Relaxed crystal structures

PtSe (P42/mbc), relaxed in HSE06:
{"group": "P4_2/mbc", "cell": {"a": 11.598, "c": 7.041}, "sites": [["Pt", "8g", 0.3873, 0.8873, 0.25], ["Pt", "8h", 0.9549, 0.1314, 0], ["Pt", "8h", 0.269, 0.1417, 0], ["Se", "16i", 0.1106, 0.1766, 0.2228], ["Se", "8g", 0.0963, 0.5963, 0.25]]}

Pt2TeSe (P42212), relaxed in HSE06:
{"group": "P4_22_12", "cell": {"a": 12.005, "c": 7.298}, "sites": [["Pt", "4e", 0.388, 0.388, 0], ["Pt", "4f", 0.3866, 0.3866, 0.5], ["Pt", "8g", 0.9549, 0.631, 0.7794], ["Pt", "8g", 0.2694, 0.6416, 0.7636], ["Te", "8g", 0.1131, 0.6741, -0.0002], ["Se", "8g", 0.11, 0.6789, 0.5533], ["Te", "4e", 0.0989, 0.0989, 0], ["Se", "4f", 0.0936, 0.0936, 0.5]]}

PdPtSe2 (R-3m), relaxed in HSE06:
{"group": "R-3m", "cell": {"a": 3.685, "c": 22.22}, "sites": [["Pd", "3a", 0, 0, 0], ["Pt", "3b", 0, 0, 0.5], ["Se", "6c", 0, 0, 0.1074]]}

NiPt2Se3 (P42/mbc), relaxed in HSE06:
{"group": "P4_2/mbc", "cell": {"a": 11.482, "c": 6.932}, "sites": [["Pt", "8g", 0.3863, 0.8863, 0.25], ["Ni", "8h", 0.9565, 0.1322, 0], ["Pt", "8h", 0.2665, 0.1401, 0], ["Se", "16i", 0.1066, 0.1725, 0.2253], ["Se", "8g", 0.0968, 0.5968, 0.25]]}

PtSe (Pm-3m), relaxed in r2SCAN:
{"group": "Pm-3m", "cell": {"a": 10.611}, "sites": [["Pt", "24m", 0.3593, 0.3593, 0.1519], ["Pt", "6e", 0.2492, 0, 0], ["Se", "12i", 0, 0.2328, 0.2328], ["Se", "12j", 0.5, 0.1712, 0.1712], ["Se", "6f", 0.2749, 0.5, 0.5]]}

Pd2Pt3Se5 (P-43m), relaxed in r2SCAN:
{"group": "P-43m", "cell": {"a": 10.607}, "sites": [["Pd", "12i", 0.3583, 0.3583, 0.1552], ["Pt", "6f", 0.2485, 0, 0], ["Pt", "12i", 0.3602, 0.3602, 0.8502], ["Se", "6g", 0.2741, 0.5, 0.5], ["Se", "12i", 0.1713, 0.1713, 0.5035], ["Se", "12i", 0.2324, 0.2324, 0.0005]]}

CdPd15Pt18Se30 (P-43m), relaxed in r2SCAN:
{"group": "P-43m", "cell": {"a": 10.744}, "sites": [["Cd", "1b", 0.5, 0.5, 0.5], ["Pd", "3d", 0.5, 0, 0], ["Pd", "12i", 0.3487, 0.3487, 0.1505], ["Pt", "6f", 0.2408, 0, 0], ["Pt", "12i", 0.3503, 0.3503, 0.8579], ["Se", "6g", 0.2454, 0.5, 0.5], ["Se", "12i", 0.1699, 0.1699, 0.5037], ["Se", "12i", 0.2277, 0.2277, 0.0012]]}

PdPtTeSe (P42212), relaxed in HSE06:
{"group": "P4_22_12", "cell": {"a": 12.028, "c": 7.355}, "sites": [["Pd", "4e", 0.387, 0.387, 0], ["Pt", "4f", 0.3863, 0.3863, 0.5], ["Pd", "8g", 0.9558, 0.6327, 0.7803], ["Pt", "8g", 0.2707, 0.6417, 0.7643], ["Te", "8g", 0.1143, 0.6735, -0.001], ["Se", "8g", 0.1118, 0.6781, 0.5566], ["Te", "4e", 0.0989, 0.0989, 0], ["Se", "4f", 0.094, 0.094, 0.5]]}

PdPtTeS (P42212), relaxed in HSE06:
{"group": "P4_22_12", "cell": {"a": 11.792, "c": 7.231}, "sites": [["Pd", "4e", 0.3877, 0.3877, 0], ["Pt", "4f", 0.3856, 0.3856, 0.5], ["Pd", "8g", 0.9571, 0.6322, 0.805], ["Pt", "8g", 0.2712, 0.6394, 0.7752], ["Te", "8g", 0.1178, 0.6711, 0.022], ["S", "8g", 0.1133, 0.6779, 0.5774], ["Te", "4e", 0.1008, 0.1008, 0], ["S", "4f", 0.0926, 0.0926, 0.5]]}

NiPt2Se3 (P42/mbc), relaxed in r2SCAN:
{"group": "P4_2/mbc", "cell": {"a": 11.53, "c": 6.881}, "sites": [["Pt", "8g", 0.3861, 0.8861, 0.25], ["Ni", "8h", 0.9564, 0.1283, 0], ["Pt", "8h", 0.2658, 0.141, 0], ["Se", "16i", 0.1054, 0.1723, 0.2274], ["Se", "8g", 0.0968, 0.5968, 0.25]]}
